Relaxed structures from a DFT study of the gas-phase abstraction Ru(CH3)Cp(CO)2 + H → Ru(CH2)Cp(CO)2 + H2

They can include metastable forms and fragments. Learned potentials proposed many of the starting structures.

A free molecule (8 C, 7 H, 2 O and 1 Ru atoms, doublet), relaxed in ωB97X-D3(BJ):
18
pbc="F F F"
Ru 0.463 0.263 -0.115
C 1.308 -1.047 -1.442
H 1.076 -2.117 -1.357
H 2.153 -0.813 -2.101
C -1.473 1.103 0.707
H -1.686 2.169 0.765
C -1.778 0.239 -0.406
H -2.267 0.533 -1.334
C -1.364 -1.074 -0.06
H -1.436 -1.95 -0.703
C -0.773 -1.038 1.236
H -0.377 -1.891 1.786
C -0.86 0.318 1.713
H -0.514 0.676 2.682
C 2.137 0.278 0.708
O 3.159 0.264 1.224
C 0.971 1.627 -1.286
O 1.261 2.46 -2.017

The reactants' complex (8 C, 9 H, 2 O and 1 Ru atoms, doublet), relaxed in ωB97X-D3(BJ):
20
pbc="F F F"
Ru 0.278 0.065 -0.162
C -1.386 -0.649 -1.268
H -1.202 -0.756 -2.348
H -1.685 -1.637 -0.882
H -2.233 0.044 -1.142
C 0.826 1.286 1.653
H 1.46 2.17 1.608
C 1.264 -0.045 1.863
H 2.295 -0.364 2.009
C 0.106 -0.903 1.859
H 0.103 -1.98 2.02
C -1.038 -0.08 1.668
H -2.067 -0.43 1.6
C -0.609 1.268 1.516
H -1.252 2.134 1.372
C 1.305 -1.173 -1.104
O 1.932 -1.952 -1.664
C 0.488 1.345 -1.5
O 0.602 2.15 -2.309
H 0.813 -0.493 -4.789
